Relaxed structures from a DFT study of Se on Ru's site in Ru (P63/mmc)

They can include metastable forms and reference structures, such as a clean host or a free molecule. Learned potentials proposed many of the starting structures, and made any amorphous part.

A periodic cell (Ru215Se), relaxed in r2SCAN:
216
Lattice="12.1703 -7.0265 0 0 -14.0531 0 0 0 -17.0541" pbc="T T T"
Ru 8.108 -17.173 -15.988
Ru 10.785 -17.139 -15.988
Ru 4.056 -14.833 -15.988
Ru 6.762 -14.833 -15.988
Ru 9.475 -14.847 -15.988
Se 0 -12.492 -15.988
Ru 2.753 -12.482 -15.988
Ru 5.393 -12.492 -15.988
Ru 8.114 -12.492 -15.988
Ru 10.817 -12.491 -15.988
Ru 6.761 -10.15 -15.988
Ru 1.385 -10.112 -15.988
Ru 4.062 -10.146 -15.988
Ru 9.473 -10.135 -15.988
Ru 10.802 -7.854 -15.988
Ru 0 -7.808 -15.988
Ru 2.696 -7.821 -15.988
Ru 5.408 -7.807 -15.988
Ru 8.114 -7.807 -15.988
Ru 1.353 -5.465 -15.988
Ru 4.057 -5.465 -15.988
Ru 6.777 -5.466 -15.988
Ru 9.417 -5.455 -15.988
Ru 0 -3.129 -15.988
Ru 2.697 -3.108 -15.988
Ru 5.409 -3.124 -15.988
Ru 1.368 -0.828 -15.988
Ru 9.466 -17.957 -13.852
Ru 5.409 -15.614 -13.856
Ru 8.112 -15.614 -13.853
Ru 6.764 -13.271 -13.858
Ru 9.464 -13.271 -13.858
Ru 2.705 -10.93 -13.852
Ru 5.41 -10.929 -13.853
Ru 8.113 -10.933 -13.858
Ru 10.818 -10.932 -13.853
Ru 4.058 -8.587 -13.853
Ru 6.762 -8.588 -13.856
Ru 0 -6.246 -13.856
Ru 2.707 -6.244 -13.858
Ru 5.407 -6.245 -13.858
Ru 1.352 -3.905 -13.853
Ru 4.057 -3.906 -13.858
Ru 6.76 -3.903 -13.853
Ru 0 -1.562 -13.852
Ru 10.816 -15.609 -13.849
Ru 1.367 -13.281 -13.823
Ru 4.063 -13.273 -13.849
Ru 0 -10.913 -13.823
Ru 1.355 -8.583 -13.849
Ru 9.462 -8.593 -13.849
Ru 10.803 -6.254 -13.823
Ru 8.108 -6.246 -13.849
Ru 2.708 -1.566 -13.849
Ru 8.114 -17.176 -11.724
Ru 10.815 -17.173 -11.717
Ru 4.057 -14.834 -11.723
Ru 6.76 -14.834 -11.724
Ru 9.464 -14.831 -11.722
Ru 0 -12.492 -11.731
Ru 2.709 -12.49 -11.717
Ru 5.412 -12.492 -11.722
Ru 8.114 -12.492 -11.726
Ru 10.818 -12.493 -11.724
Ru 9.464 -10.152 -11.722
Ru 1.356 -10.146 -11.717
Ru 4.056 -10.15 -11.724
Ru 6.762 -10.149 -11.724
Ru 0 -7.807 -11.723
Ru 2.706 -7.805 -11.722
Ru 5.41 -7.807 -11.724
Ru 8.113 -7.807 -11.723
Ru 10.817 -7.812 -11.717
Ru 1.352 -5.466 -11.724
Ru 4.057 -5.465 -11.726
Ru 6.758 -5.465 -11.722
Ru 9.461 -5.464 -11.717
Ru 0 -3.122 -11.724
Ru 2.706 -3.125 -11.722
Ru 5.408 -3.122 -11.724
Ru 1.353 -0.785 -11.717
Ru 9.467 -17.957 -9.597
Ru 5.409 -15.615 -9.591
Ru 8.113 -15.615 -9.593
Ru 10.816 -15.613 -9.589
Ru 1.352 -13.272 -9.592
Ru 4.059 -13.271 -9.589
Ru 6.762 -13.273 -9.592
Ru 9.466 -13.271 -9.592
Ru 0 -10.93 -9.592
Ru 2.704 -10.931 -9.597
Ru 5.409 -10.93 -9.593
Ru 8.112 -10.931 -9.592
Ru 10.819 -10.93 -9.593
Ru 1.354 -8.587 -9.589
Ru 4.057 -8.588 -9.593
Ru 6.761 -8.588 -9.591
Ru 9.466 -8.59 -9.589
Ru 0 -6.246 -9.591
Ru 2.704 -6.245 -9.592
Ru 5.408 -6.247 -9.592
Ru 8.111 -6.245 -9.589
Ru 10.818 -6.246 -9.592
Ru 1.352 -3.904 -9.593
Ru 4.058 -3.904 -9.592
Ru 6.761 -3.903 -9.593
Ru 0 -1.561 -9.597
Ru 2.705 -1.564 -9.589
Ru 8.116 -17.177 -7.461
Ru 10.817 -17.176 -7.461
Ru 4.058 -14.835 -7.461
Ru 6.761 -14.835 -7.461
Ru 9.466 -14.833 -7.461
Ru 0 -12.492 -7.461
Ru 2.705 -12.491 -7.461
Ru 5.409 -12.492 -7.461
Ru 8.114 -12.492 -7.461
Ru 10.819 -12.491 -7.461
Ru 4.055 -10.151 -7.461
Ru 1.353 -10.149 -7.461
Ru 6.76 -10.149 -7.461
Ru 9.465 -10.149 -7.461
Ru 0 -7.806 -7.461
Ru 2.704 -7.807 -7.461
Ru 5.409 -7.808 -7.461
Ru 8.112 -7.808 -7.461
Ru 10.818 -7.808 -7.461
Ru 1.351 -5.465 -7.461
Ru 4.057 -5.465 -7.461
Ru 6.761 -5.465 -7.461
Ru 9.465 -5.465 -7.461
Ru 0 -3.121 -7.461
Ru 2.705 -3.123 -7.461
Ru 5.41 -3.122 -7.461
Ru 1.352 -0.782 -7.461
Ru 9.467 -17.957 -5.325
Ru 5.409 -15.615 -5.331
Ru 8.113 -15.615 -5.329
Ru 10.816 -15.613 -5.333
Ru 1.352 -13.272 -5.331
Ru 4.059 -13.271 -5.333
Ru 6.762 -13.273 -5.33
Ru 9.466 -13.271 -5.33
Ru 0 -10.93 -5.331
Ru 2.704 -10.931 -5.325
Ru 5.409 -10.93 -5.329
Ru 8.112 -10.931 -5.33
Ru 10.819 -10.93 -5.329
Ru 1.354 -8.587 -5.333
Ru 4.057 -8.588 -5.329
Ru 6.761 -8.588 -5.331
Ru 9.466 -8.59 -5.333
Ru 0 -6.246 -5.331
Ru 2.704 -6.245 -5.33
Ru 5.408 -6.247 -5.33
Ru 8.111 -6.245 -5.333
Ru 10.818 -6.246 -5.331
Ru 1.352 -3.904 -5.329
Ru 4.058 -3.904 -5.33
Ru 6.761 -3.903 -5.329
Ru 0 -1.561 -5.325
Ru 2.705 -1.564 -5.333
Ru 8.114 -17.176 -3.198
Ru 10.815 -17.173 -3.206
Ru 4.057 -14.834 -3.2
Ru 6.76 -14.834 -3.198
Ru 9.464 -14.831 -3.2
Ru 0 -12.492 -3.191
Ru 2.709 -12.49 -3.206
Ru 5.412 -12.492 -3.2
Ru 8.114 -12.492 -3.197
Ru 10.818 -12.493 -3.198
Ru 9.464 -10.152 -3.2
Ru 1.356 -10.146 -3.206
Ru 4.056 -10.15 -3.198
Ru 6.762 -10.149 -3.198
Ru 0 -7.807 -3.2
Ru 2.706 -7.805 -3.2
Ru 5.41 -7.807 -3.198
Ru 8.113 -7.807 -3.2
Ru 10.817 -7.812 -3.206
Ru 1.352 -5.466 -3.198
Ru 4.057 -5.465 -3.197
Ru 6.758 -5.465 -3.2
Ru 9.461 -5.464 -3.206
Ru 0 -3.122 -3.198
Ru 2.706 -3.125 -3.2
Ru 5.408 -3.122 -3.198
Ru 1.353 -0.785 -3.206
Ru 9.466 -17.957 -1.071
Ru 5.409 -15.614 -1.066
Ru 8.112 -15.614 -1.07
Ru 10.816 -15.609 -1.074
Ru 1.367 -13.281 -1.1
Ru 4.063 -13.273 -1.074
Ru 6.764 -13.271 -1.064
Ru 9.464 -13.271 -1.064
Ru 0 -10.913 -1.1
Ru 2.705 -10.93 -1.071
Ru 5.41 -10.929 -1.07
Ru 8.113 -10.933 -1.064
Ru 10.818 -10.932 -1.07
Ru 1.355 -8.583 -1.074
Ru 4.058 -8.587 -1.07
Ru 6.762 -8.588 -1.066
Ru 9.462 -8.593 -1.074
Ru 10.803 -6.254 -1.1
Ru 0 -6.246 -1.066
Ru 2.707 -6.244 -1.064
Ru 5.407 -6.245 -1.064
Ru 8.108 -6.246 -1.074
Ru 1.352 -3.905 -1.07
Ru 4.057 -3.906 -1.064
Ru 6.76 -3.903 -1.07
Ru 0 -1.562 -1.071
Ru 2.708 -1.566 -1.074
